Relaxed point defects in InAl6Cu7O14 (P63/m)

Each is one defect in a periodic cell, named by the atoms that it adds and removes. Nearby atoms may have rearranged, and its site needn't be the most stable one. Unless it was free, the lattice is the bulk crystal's, which may come from another functional.

Cu in place of one In atom (Al36Cu43In5O84, charge -1, atomic moments summing to 1 μB), loosely relaxed in r2SCAN:
168
Lattice="0 0 11.3358 11.5668 6.6781 0 0 13.3562 0" pbc="T T T"
Cu 0 0.002 0.001
Al 4.413 3.754 0.003
Al 6.671 5.722 0.002
In 3.852 6.671 0.005
Al 8.818 7.619 0.004
Al 1.043 7.656 0.008
Al 6.1 8.626 0.006
Al 3.275 9.602 0.001
Al 0.568 10.53 0.03
Al 9.955 15.333 0.008
Al 9.384 18.15 0.023
O 0.565 1.652 0.941
O 3.855 11.139 0.943
O 11.563 11.096 0.935
O 2.749 3.479 0.957
O 7.719 4.461 0.952
O 5.081 5.258 0.991
O 2.006 6.31 0.988
O 9.733 6.338 1.01
O 7.142 7.327 0.966
O 4.461 8.453 0.989
O 1.65 9.209 0.972
O 9.364 9.204 0.963
O 6.629 10.191 0.964
O 8.946 11.944 0.986
O 1.238 11.966 1.008
O 5.875 13.001 0.984
O 3.287 14.006 0.963
O 10.996 14.005 0.967
O 8.324 15.139 0.987
O 5.509 15.879 0.963
O 10.488 16.88 0.982
Cu 0.576 1.683 2.789
Cu 2.745 3.477 2.816
Cu 0.001 4.42 2.817
Cu 7.725 4.468 2.836
Cu 5.082 5.269 2.832
Cu 2.018 6.316 2.83
Cu 9.764 6.331 2.83
Cu 7.161 7.321 2.828
Cu 4.461 8.447 2.832
Cu 1.647 9.227 2.836
Cu 9.362 9.203 2.822
Cu 6.622 10.181 2.827
Cu 3.841 11.139 2.825
Cu 8.939 11.947 2.827
Cu 1.211 11.982 2.829
Cu 5.878 13 2.826
Cu 3.289 14.001 2.822
Cu 11.007 14.009 2.831
Cu 8.323 15.132 2.831
Cu 5.504 15.888 2.826
Cu 10.485 16.878 2.846
O 0.604 1.767 4.65
O 2.773 3.509 4.687
O 7.714 4.455 4.728
O 5.089 5.266 4.676
O 2.015 6.321 4.677
O 9.729 6.315 4.68
O 7.144 7.326 4.7
O 4.461 8.454 4.679
O 1.651 9.204 4.706
O 9.359 9.2 4.692
O 6.626 10.188 4.698
O 3.853 11.133 4.718
O 11.565 11.13 4.709
O 1.227 11.944 4.681
O 8.942 11.946 4.674
O 5.872 12.997 4.671
O 3.288 14.002 4.692
O 10.996 14.009 4.701
O 8.323 15.136 4.679
O 5.509 15.882 4.696
O 10.486 16.875 4.717
Al 2.231 1.949 5.646
Al 4.425 3.769 5.659
Al 1.62 4.724 5.662
Al 6.662 5.721 5.674
In 3.859 6.675 5.668
In 11.562 6.682 5.668
Al 1.046 7.642 5.667
Al 8.766 7.638 5.664
Al 6.092 8.629 5.663
Al 3.282 9.594 5.674
Al 10.993 9.583 5.656
Al 8.283 10.444 5.66
Al 0.573 10.452 5.678
Al 5.474 11.409 5.669
Al 2.803 12.399 5.67
Al 10.519 12.396 5.668
In 7.707 13.362 5.666
Al 4.905 14.317 5.659
Al 9.947 15.314 5.672
Al 7.141 16.27 5.674
Al 9.335 18.091 5.688
O 3.852 2.226 6.605
O 1.079 3.164 6.618
O 6.057 4.157 6.637
O 0.57 6.029 6.633
O 8.277 6.037 6.643
O 0 8.907 6.627
O 7.713 8.904 6.615
O 4.94 9.85 6.635
O 2.206 10.838 6.642
O 9.916 10.833 6.627
O 4.423 12.713 6.634
O 8.794 16.53 6.647
O 3.243 4.903 6.655
O 5.694 7.041 6.662
O 2.624 8.091 6.661
O 10.337 8.095 6.658
O 7.104 11.583 6.654
O 1.838 13.723 6.653
O 9.551 13.717 6.657
O 6.477 14.773 6.658
O 10.963 18.269 6.683
Cu 1.081 3.159 8.488
Cu 6.062 4.15 8.506
Cu 3.243 4.905 8.502
Cu 0.558 6.028 8.503
Cu 8.277 6.037 8.512
Cu 5.688 7.037 8.507
Cu 2.627 8.09 8.508
Cu 10.355 8.056 8.508
Cu 7.726 8.899 8.508
Cu 4.944 9.857 8.505
Cu 2.204 10.835 8.511
Cu 9.919 10.811 8.497
Cu 7.105 11.59 8.5
Cu 4.405 12.716 8.505
Cu 1.802 13.708 8.504
Cu 9.548 13.722 8.504
Cu 6.485 14.77 8.502
Cu 3.841 15.57 8.497
Cu 11.565 15.617 8.519
Cu 8.822 16.561 8.517
Cu 10.991 18.353 8.545
O 3.241 4.9 10.345
O 5.69 7.036 10.348
O 10.329 8.072 10.328
O 7.104 11.583 10.342
O 1.833 13.7 10.325
O 9.56 13.728 10.346
O 6.486 14.781 10.345
O 3.849 2.222 10.381
O 1.078 3.157 10.352
O 6.057 4.159 10.369
O 0.569 6.031 10.368
O 8.278 6.031 10.372
O 2.621 8.093 10.351
O 0.004 8.943 10.399
O 7.713 8.899 10.391
O 4.938 9.845 10.368
O 2.201 10.834 10.37
O 9.917 10.828 10.361
O 4.425 12.71 10.368
O 8.818 16.559 10.378
O 11.002 18.387 10.392
Al 2.183 1.888 11.311
Al 1.612 4.704 11.327
Al 10.998 9.509 11.306
Al 8.291 10.437 11.332
Al 5.467 11.41 11.327
Al 2.748 12.418 11.33
Al 10.521 12.381 11.327
In 7.717 13.359 11.329
Al 4.893 14.316 11.331
Al 7.153 16.287 11.33

Al in place of one O atom (Al37Cu42In6O83, charge +1), loosely relaxed in r2SCAN:
168
Lattice="0 0 11.3358 11.5668 6.6781 0 0 13.3562 0" pbc="T T T"
Al 1.593 4.702 0.002
In 0.056 0.249 0.529
O 3.273 13.962 0.827
O 2.722 3.439 0.929
O 7.712 4.469 0.927
O 7.11 7.335 0.949
O 9.322 9.224 0.941
O 3.835 11.131 0.914
O 11.527 11.077 0.921
O 10.988 14 0.949
O 5.543 15.895 0.907
O 5.066 5.259 0.975
O 1.992 6.286 0.983
O 9.65 6.326 1.026
O 4.436 8.44 0.973
O 1.635 9.193 0.953
O 6.597 10.187 0.951
O 1.263 11.9 0.993
O 8.929 11.943 0.97
O 5.853 13.005 0.983
O 8.324 15.144 0.969
O 10.481 16.878 0.967
Al 2.766 13.675 2.517
Cu 0.591 1.622 2.702
Cu 5.97 16.141 2.743
Cu 2.591 3.483 2.802
Cu 7.768 4.51 2.813
Cu 5.079 5.295 2.816
Cu 2.004 6.287 2.82
Cu 7.129 7.335 2.813
Cu 4.441 8.432 2.81
Cu 1.619 9.175 2.815
Cu 9.373 9.202 2.81
Cu 6.596 10.165 2.811
Cu 11.54 11.042 2.81
Cu 3.818 11.169 2.813
Cu 8.933 11.935 2.806
Cu 5.754 13.059 2.837
Cu 10.999 13.998 2.812
Cu 8.358 15.139 2.81
Cu 10.488 16.867 2.832
Cu 9.669 6.337 2.864
Cu 1.216 11.794 2.861
Cu 4.116 15.124 3.442
O 4.447 8.441 4.649
O 8.934 11.926 4.641
O 0.592 1.757 4.662
O 2.754 3.484 4.692
O 5.076 5.262 4.658
O 1.999 6.293 4.658
O 9.715 6.307 4.694
O 7.134 7.318 4.68
O 1.631 9.181 4.681
O 9.357 9.179 4.68
O 6.614 10.176 4.673
O 3.834 11.122 4.714
O 11.558 11.105 4.699
O 1.201 11.91 4.712
O 5.833 12.998 4.691
O 10.985 13.988 4.677
O 8.313 15.126 4.654
O 5.531 15.911 4.683
O 10.476 16.862 4.701
O 7.714 17.808 4.706
O 3.258 13.976 4.846
Al 1.034 7.619 5.647
Al 6.077 8.616 5.642
Al 3.267 9.565 5.649
Al 8.272 10.433 5.639
Al 10.501 12.378 5.648
In 7.702 13.337 5.623
Al 2.192 1.928 5.718
Al 4.428 3.783 5.672
Al 1.602 4.714 5.667
Al 6.656 5.718 5.653
In 3.837 6.671 5.651
In 11.55 6.671 5.675
Al 8.75 7.631 5.669
Al 10.981 9.563 5.656
Al 0.55 10.426 5.687
Al 5.467 11.378 5.658
Al 2.781 12.366 5.722
Al 9.934 15.291 5.652
Al 7.146 16.266 5.669
Al 9.328 18.078 5.689
Al 4.895 14.251 5.796
O 3.865 2.24 6.615
O 1.065 3.158 6.648
O 6.06 4.157 6.617
O 3.232 4.894 6.647
O 0.548 6.011 6.617
O 8.263 6.025 6.629
O 5.682 7.031 6.635
O 2.604 8.071 6.639
O 7.697 8.899 6.594
O 4.926 9.822 6.612
O 2.194 10.797 6.63
O 9.9 10.821 6.604
O 7.096 11.572 6.632
O 9.531 13.7 6.632
O 6.484 14.759 6.647
O 11.549 15.558 6.605
O 8.784 16.512 6.622
O 10.316 8.085 6.679
O 4.42 12.647 6.67
O 1.793 13.691 6.715
O 10.942 18.248 6.694
Cu 3.895 2.253 8.474
Cu 1.026 3.115 8.526
Cu 6.072 4.169 8.477
Cu 3.219 4.898 8.492
Cu 0.533 6.007 8.485
Cu 8.264 6.045 8.49
Cu 5.675 7.035 8.479
Cu 10.389 8.014 8.541
Cu 2.608 8.062 8.481
Cu 7.699 8.899 8.479
Cu 4.932 9.835 8.479
Cu 2.189 10.773 8.478
Cu 9.878 10.826 8.46
Cu 7.09 11.589 8.477
Cu 4.429 12.647 8.503
Cu 1.635 13.691 8.54
Cu 9.521 13.72 8.477
Cu 6.534 14.756 8.482
Cu 11.543 15.59 8.49
Cu 8.823 16.551 8.484
Cu 10.983 18.384 8.559
O 6.062 4.178 10.338
O 3.214 4.864 10.339
O 5.672 7.034 10.324
O 2.597 8.072 10.327
O 4.918 9.838 10.349
O 2.189 10.804 10.33
O 9.853 10.87 10.319
O 7.074 11.595 10.329
O 4.421 12.698 10.336
O 9.541 13.733 10.325
O 6.508 14.768 10.314
O 3.908 15.583 10.339
O 8.816 16.56 10.347
O 1.019 3.067 10.433
O 0.548 5.998 10.358
O 8.268 6.052 10.352
O 10.357 8.071 10.398
O 7.693 8.908 10.366
O 1.737 13.716 10.367
O 11.552 15.601 10.375
O 10.989 18.389 10.41
Al 2.316 1.931 11.169
Al 10.861 9.641 11.226
Al 2.766 12.355 11.192
Al 4.447 3.769 11.323
Al 6.658 5.728 11.313
In 3.828 6.664 11.308
Al 1.034 7.642 11.326
Al 8.745 7.633 11.315
Al 6.064 8.622 11.316
Al 3.26 9.571 11.32
Al 0.538 10.499 11.302
Al 8.224 10.458 11.319
Al 5.456 11.401 11.316
Al 10.492 12.414 11.309
In 7.706 13.36 11.334
Al 4.946 14.307 11.299
Al 9.941 15.329 11.321
Al 7.165 16.292 11.279
Al 9.373 18.14 11.304

Al in place of one O atom (Al37Cu42In6O83, charge +3), loosely relaxed in r2SCAN:
168
Lattice="0 0 11.3358 11.5668 6.6781 0 0 13.3562 0" pbc="T T T"
In 3.848 6.664 0.005
Al 1.05 7.649 0.02
Al 0.575 10.477 0.013
In 0.045 0.123 0.384
O 7.718 4.459 0.942
O 9.368 9.224 0.912
O 3.873 11.121 0.942
O 3.293 14.027 0.926
O 5.504 15.891 0.939
O 0.011 4.256 0.988
O 5.076 5.226 0.966
O 1.989 6.239 0.988
O 9.658 6.334 1.042
O 7.121 7.332 0.955
O 4.455 8.434 0.985
O 1.655 9.181 0.988
O 6.615 10.182 0.951
O 1.295 11.907 1.049
O 8.952 11.946 0.967
O 5.881 12.993 0.974
O 10.999 13.974 0.961
O 8.329 15.129 0.975
O 10.494 16.871 0.991
O 2.478 3.333 1.054
Al 0.939 2.988 2.007
Cu 5.089 5.255 2.814
Cu 2.023 6.293 2.832
Cu 7.132 7.332 2.816
Cu 4.455 8.432 2.826
Cu 1.655 9.205 2.849
Cu 9.389 9.213 2.797
Cu 6.597 10.171 2.812
Cu 3.872 11.112 2.826
Cu 8.857 11.986 2.809
Cu 5.894 12.983 2.813
Cu 3.286 14 2.805
Cu 10.998 14.034 2.829
Cu 8.325 15.121 2.817
Cu 5.524 15.896 2.806
Cu 7.727 17.802 2.821
Cu 0.34 0.999 2.907
Cu 3.082 3.544 2.893
Cu 9.723 6.32 2.876
Cu 11.338 11.475 2.909
Cu 1.234 11.938 2.883
Cu 10.482 16.86 2.856
O 8.939 11.949 4.64
O 5.868 12.992 4.647
O 0.591 1.716 4.681
O 2.782 3.508 4.713
O 0 4.455 4.728
O 5.079 5.259 4.654
O 2.017 6.304 4.668
O 9.766 6.32 4.705
O 7.15 7.319 4.673
O 4.458 8.443 4.663
O 1.648 9.201 4.705
O 9.374 9.194 4.662
O 6.626 10.181 4.668
O 3.844 11.126 4.707
O 1.208 11.961 4.713
O 3.273 13.997 4.67
O 11.004 14 4.687
O 8.326 15.13 4.654
O 5.508 15.879 4.664
O 10.494 16.875 4.718
O 7.724 17.812 4.699
Al 2.233 1.928 5.65
Al 6.087 8.626 5.647
Al 8.273 10.444 5.63
Al 4.908 14.309 5.635
Al 7.147 16.264 5.647
Al 4.442 3.765 5.675
Al 1.627 4.73 5.689
Al 6.668 5.72 5.65
In 3.856 6.675 5.677
Al 1.053 7.636 5.67
Al 8.758 7.636 5.654
Al 3.284 9.581 5.672
Al 10.986 9.57 5.65
Al 0.572 10.44 5.695
Al 5.476 11.401 5.652
Al 2.808 12.388 5.674
Al 10.507 12.402 5.682
In 7.701 13.356 5.657
Al 9.944 15.308 5.662
Al 9.337 18.08 5.689
In 0 13.338 5.831
O 1.077 3.152 6.611
O 6.067 4.156 6.605
O 0.566 6.023 6.637
O 8.282 6.03 6.626
O 5.705 7.034 6.64
O 7.712 8.905 6.585
O 4.941 9.845 6.617
O 2.207 10.828 6.646
O 9.902 10.832 6.595
O 7.104 11.579 6.631
O 4.43 12.708 6.612
O 9.545 13.715 6.64
O 6.474 14.775 6.632
O 3.862 15.572 6.586
O 11.564 15.568 6.621
O 8.787 16.52 6.624
O 3.25 4.894 6.679
O 2.621 8.083 6.662
O 10.308 8.113 6.68
O 1.875 13.716 6.692
O 10.949 18.229 6.732
Cu 9.865 10.864 8.438
Cu 1.054 3.088 8.48
Cu 6.123 4.157 8.458
Cu 3.236 4.857 8.525
Cu 0.533 6.008 8.497
Cu 8.279 6.039 8.49
Cu 5.691 7.025 8.482
Cu 10.352 8.007 8.522
Cu 2.617 8.066 8.504
Cu 0.001 8.917 8.51
Cu 7.702 8.902 8.472
Cu 4.938 9.846 8.481
Cu 2.207 10.814 8.512
Cu 7.088 11.587 8.471
Cu 4.416 12.712 8.476
Cu 1.776 13.673 8.536
Cu 9.533 13.751 8.473
Cu 6.505 14.773 8.472
Cu 3.9 15.571 8.451
Cu 8.826 16.551 8.487
Cu 10.997 18.348 8.594
O 6.134 4.17 10.322
O 5.683 7.016 10.331
O 9.86 10.914 10.303
O 7.084 11.591 10.322
O 4.412 12.722 10.35
O 9.542 13.761 10.318
O 6.498 14.794 10.323
O 3.927 15.612 10.347
O 1.023 3.046 10.406
O 3.236 4.799 10.401
O 0.527 5.96 10.383
O 8.295 6.045 10.361
O 2.604 8.048 10.352
O 10.368 8.027 10.375
O 0.003 8.916 10.402
O 7.713 8.904 10.366
O 4.926 9.835 10.352
O 2.207 10.823 10.38
O 1.773 13.698 10.392
O 8.839 16.558 10.357
O 11.014 18.382 10.451
Al 2.37 1.88 11.12
Al 10.81 9.623 11.065
Al 4.589 3.779 11.216
Al 1.602 4.724 11.262
Al 6.69 5.731 11.317
Al 8.737 7.624 11.325
Al 6.07 8.619 11.314
Al 3.277 9.571 11.334
Al 8.214 10.46 11.327
Al 5.464 11.4 11.307
Al 2.811 12.365 11.329
Al 10.451 12.46 11.271
In 7.703 13.365 11.297
Al 4.953 14.297 11.33
Al 9.951 15.34 11.333
Al 7.204 16.278 11.309
Al 9.372 18.119 11.329

Al in place of one O atom (Al37Cu42In6O83, charge -1), relaxed in r2SCAN:
168
Lattice="0 0 11.3358 11.5668 6.6781 0 0 13.3562 0" pbc="T T T"
Al 1.622 4.715 0.001
In 3.847 6.677 0.001
Al 9.965 15.349 0.003
In 0.115 0.283 0.276
O 2.803 3.491 0.899
O 7.694 4.448 0.944
O 9.366 9.211 0.931
O 3.898 11.133 0.926
O 11.543 11.125 0.87
O 3.315 14.009 0.931
O 5.078 5.265 0.986
O 2.006 6.309 0.991
O 9.616 6.327 0.992
O 7.097 7.35 0.961
O 4.456 8.458 0.983
O 1.661 9.201 0.956
O 6.633 10.197 0.956
O 1.335 11.899 0.958
O 8.953 11.952 0.974
O 5.897 13.005 0.978
O 11.005 14.023 0.955
O 8.339 15.146 0.979
O 5.522 15.879 0.951
O 10.5 16.904 0.963
Cu 11.291 6.656 2.73
Cu 2.698 3.448 2.817
Cu 0.039 4.355 2.813
Cu 5.04 5.256 2.827
Cu 9.111 6.227 2.835
Cu 2.017 6.31 2.832
Cu 6.989 7.413 2.827
Cu 4.455 8.453 2.823
Cu 1.653 9.19 2.825
Cu 9.514 9.155 2.81
Cu 6.622 10.192 2.817
Cu 3.923 11.126 2.815
Cu 1.447 11.782 2.813
Cu 8.98 11.957 2.816
Cu 5.888 13.014 2.816
Cu 11.019 14.007 2.821
Cu 3.236 14.068 2.809
Cu 8.339 15.124 2.821
Cu 5.496 15.898 2.817
Cu 10.504 16.935 2.832
Cu 7.602 17.686 2.833
Al 0.72 1.981 2.956
O 2.804 3.539 4.736
O 5.088 5.276 4.669
O 2.021 6.329 4.672
O 9.574 6.282 4.691
O 7.106 7.345 4.695
O 4.466 8.464 4.665
O 1.662 9.189 4.699
O 9.383 9.206 4.693
O 6.641 10.194 4.681
O 3.89 11.132 4.707
O 1.328 11.849 4.683
O 8.958 11.955 4.659
O 5.885 13.007 4.657
O 3.291 14.021 4.69
O 11.006 14.027 4.69
O 8.33 15.141 4.665
O 5.51 15.884 4.687
O 10.491 16.89 4.705
O 7.683 17.79 4.726
O 0.674 1.912 4.777
O 0.005 4.487 4.758
In 11.563 20.028 5.383
Al 8.298 10.448 5.631
Al 4.91 14.322 5.637
Al 2.252 1.973 5.737
Al 4.43 3.782 5.659
Al 1.633 4.747 5.682
Al 6.651 5.724 5.669
In 3.858 6.692 5.658
Al 8.76 7.642 5.675
Al 1.059 7.654 5.661
Al 6.092 8.639 5.662
Al 3.293 9.596 5.661
Al 11.008 9.611 5.735
Al 0.584 10.464 5.693
Al 5.491 11.413 5.655
Al 2.818 12.402 5.676
Al 10.532 12.417 5.662
In 7.725 13.366 5.652
Al 9.955 15.328 5.65
Al 7.138 16.268 5.67
Al 9.33 18.096 5.71
O 6.049 4.155 6.631
O 0.578 6.07 6.638
O 10.368 8.047 6.607
O 0.004 8.924 6.616
O 7.72 8.915 6.602
O 4.958 9.855 6.622
O 2.243 10.82 6.645
O 9.903 10.849 6.629
O 7.115 11.589 6.634
O 4.44 12.719 6.617
O 1.801 13.702 6.607
O 9.559 13.733 6.644
O 6.487 14.772 6.641
O 3.88 15.582 6.617
O 8.799 16.533 6.639
O 10.983 18.328 6.648
O 1.107 3.233 6.7
O 3.266 4.934 6.668
O 8.233 6.029 6.658
O 5.687 7.053 6.657
O 2.634 8.101 6.656
Cu 10.353 7.991 8.448
Cu 1.785 13.66 8.446
Cu 1.108 3.197 8.536
Cu 6.059 4.158 8.493
Cu 3.257 4.955 8.499
Cu 8.226 6.035 8.507
Cu 0.575 6.064 8.496
Cu 5.666 7.042 8.498
Cu 2.638 8.083 8.498
Cu 7.723 8.908 8.489
Cu 0.001 8.951 8.501
Cu 4.958 9.854 8.487
Cu 2.25 10.809 8.49
Cu 9.884 10.838 8.476
Cu 7.115 11.594 8.48
Cu 4.432 12.72 8.481
Cu 9.551 13.745 8.487
Cu 6.51 14.771 8.484
Cu 3.898 15.577 8.48
Cu 8.832 16.566 8.504
Cu 11.019 18.438 8.524
O 3.242 4.912 10.331
O 5.675 7.039 10.338
O 2.625 8.09 10.341
O 10.273 8.102 10.271
O 2.245 10.818 10.337
O 9.882 10.868 10.326
O 7.113 11.594 10.329
O 4.47 12.71 10.348
O 1.918 13.693 10.267
O 9.568 13.75 10.331
O 6.514 14.784 10.33
O 3.913 15.585 10.349
O 1.075 3.121 10.394
O 6.06 4.163 10.358
O 0.58 6.048 10.355
O 8.238 6.037 10.357
O 7.69 8.914 10.378
O 0.009 8.953 10.384
O 4.949 9.845 10.353
O 8.824 16.57 10.366
O 11.014 18.421 10.39
Al 2.304 1.92 11.233
Al 10.929 9.603 11.211
Al 4.44 3.773 11.32
Al 6.653 5.724 11.334
Al 8.755 7.637 11.302
Al 1.052 7.663 11.333
Al 6.078 8.633 11.321
Al 3.286 9.594 11.325
Al 0.578 10.527 11.31
Al 8.272 10.454 11.33
Al 5.494 11.41 11.311
Al 2.827 12.392 11.28
Al 10.524 12.419 11.308
In 7.735 13.37 11.319
Al 4.94 14.316 11.323
Al 7.161 16.285 11.317
Al 9.38 18.149 11.312

Al in place of one O atom (Al37Cu42In6O83, charge -3), loosely relaxed in r2SCAN:
168
Lattice="0 0 11.3358 11.5668 6.6781 0 0 13.3562 0" pbc="T T T"
Al 8.739 7.653 0.005
Al 0.569 10.531 0.008
Al 9.362 18.166 0.005
In 0.059 0.238 0.531
O 11.548 11.2 0.828
O 2.829 3.563 0.873
O 7.697 4.459 0.929
O 7.082 7.343 0.939
O 9.229 9.254 0.871
O 6.584 10.205 0.934
O 3.875 11.131 0.928
O 3.399 13.98 0.908
O 10.99 14.036 0.937
O 5.534 15.886 0.936
O 5.093 5.274 0.96
O 1.997 6.327 0.959
O 9.589 6.325 1.005
O 4.443 8.461 0.96
O 1.651 9.201 0.953
O 1.311 11.881 0.999
O 8.94 11.967 0.952
O 5.902 12.997 0.961
O 8.328 15.152 0.964
O 10.482 16.886 0.988
Cu 0.64 2.395 1.615
Cu 2.491 3.194 2.841
Cu 0.022 4.342 2.839
Cu 5.116 5.249 2.8
Cu 1.974 6.262 2.8
Cu 7.139 7.292 2.802
Cu 4.465 8.452 2.799
Cu 10.034 9.015 2.767
Cu 1.637 9.257 2.819
Cu 6.578 10.187 2.796
Cu 3.812 11.151 2.816
Cu 9.008 11.914 2.794
Cu 5.839 13.003 2.801
Cu 11.012 13.975 2.806
Cu 3.013 14.054 2.825
Cu 8.339 15.138 2.804
Cu 5.496 15.862 2.803
Cu 7.739 17.817 2.81
Cu 10.217 6.431 2.902
Cu 1.114 12.125 2.916
Cu 10.512 16.919 2.857
Al 0.592 1.141 3.311
O 5.107 5.226 4.641
O 2.013 6.281 4.646
O 4.472 8.436 4.64
O 8.97 11.909 4.638
O 5.874 12.964 4.644
O 8.339 15.111 4.647
O 7.158 7.286 4.67
O 1.658 9.182 4.694
O 9.372 9.166 4.739
O 6.63 10.159 4.659
O 3.851 11.104 4.712
O 11.008 13.985 4.679
O 5.518 15.843 4.675
O 10.502 16.849 4.732
O 7.73 17.781 4.703
O 2.785 3.461 4.763
O 0.016 4.424 4.786
O 9.775 6.265 4.825
O 3.306 13.964 4.785
O 1.216 11.914 4.852
O 0.622 1.653 4.993
Al 4.432 3.738 5.634
Al 6.671 5.689 5.648
In 3.864 6.65 5.591
Al 1.065 7.608 5.64
Al 8.779 7.612 5.641
Al 6.1 8.595 5.628
Al 8.299 10.399 5.615
Al 5.49 11.37 5.641
In 7.728 13.319 5.599
Al 4.921 14.276 5.649
Al 9.958 15.282 5.649
Al 7.146 16.235 5.64
Al 1.639 4.691 5.674
Al 3.297 9.557 5.658
Al 10.98 9.566 5.724
Al 0.589 10.408 5.706
Al 2.821 12.364 5.702
Al 10.537 12.37 5.656
Al 9.334 18.057 5.695
Al 2.282 1.921 5.775
In 11.554 19.94 6.023
O 6.067 4.121 6.602
O 3.283 4.913 6.635
O 0.589 6.038 6.621
O 5.683 7.008 6.614
O 2.648 8.047 6.626
O 0.016 8.852 6.613
O 7.683 8.874 6.587
O 4.957 9.81 6.602
O 9.896 10.84 6.628
O 7.122 11.553 6.611
O 4.478 12.651 6.63
O 9.552 13.694 6.624
O 6.509 14.727 6.622
O 3.922 15.565 6.638
O 8.782 16.482 6.624
O 1.111 3.195 6.702
O 8.235 5.989 6.653
O 10.278 8.095 6.739
O 2.255 10.756 6.676
O 1.927 13.664 6.776
O 10.93 18.122 6.796
Cu 1.107 3.216 8.526
Cu 6.069 4.138 8.471
Cu 3.279 4.968 8.465
Cu 8.215 6.024 8.501
Cu 0.577 6.076 8.472
Cu 5.644 7.013 8.464
Cu 2.642 8.049 8.476
Cu 10.266 8.027 8.548
Cu 0.013 8.907 8.501
Cu 7.65 8.888 8.465
Cu 4.947 9.84 8.471
Cu 2.257 10.776 8.521
Cu 9.856 10.868 8.461
Cu 7.103 11.586 8.462
Cu 4.46 12.658 8.483
Cu 9.536 13.735 8.469
Cu 6.533 14.746 8.468
Cu 3.919 15.583 8.492
Cu 8.805 16.537 8.493
Cu 1.867 13.642 8.588
Cu 10.968 18.299 8.632
O 6.063 4.162 10.337
O 3.253 4.937 10.289
O 8.233 6.045 10.347
O 0.569 6.088 10.32
O 5.657 7.036 10.309
O 2.617 8.101 10.323
O 10.285 8.058 10.34
O 7.638 8.912 10.332
O 4.921 9.849 10.336
O 9.846 10.903 10.294
O 7.088 11.603 10.31
O 4.456 12.694 10.332
O 9.552 13.767 10.311
O 6.511 14.784 10.312
O 3.908 15.588 10.346
O 1.059 3.16 10.354
O 2.222 10.83 10.357
O 1.838 13.697 10.383
O 11.565 15.641 10.383
O 8.816 16.573 10.358
O 10.994 18.4 10.452
Al 10.84 9.611 11.165
Al 2.308 1.914 11.286
Al 4.439 3.781 11.31
Al 1.621 4.729 11.289
Al 6.654 5.733 11.311
In 3.839 6.68 11.329
Al 1.044 7.673 11.321
Al 6.062 8.631 11.3
Al 3.269 9.602 11.317
Al 8.222 10.458 11.312
Al 5.466 11.414 11.303
Al 2.802 12.41 11.334
Al 10.511 12.44 11.285
In 7.726 13.373 11.311
Al 4.94 14.311 11.312
Al 9.953 15.36 11.333
Al 7.156 16.293 11.313
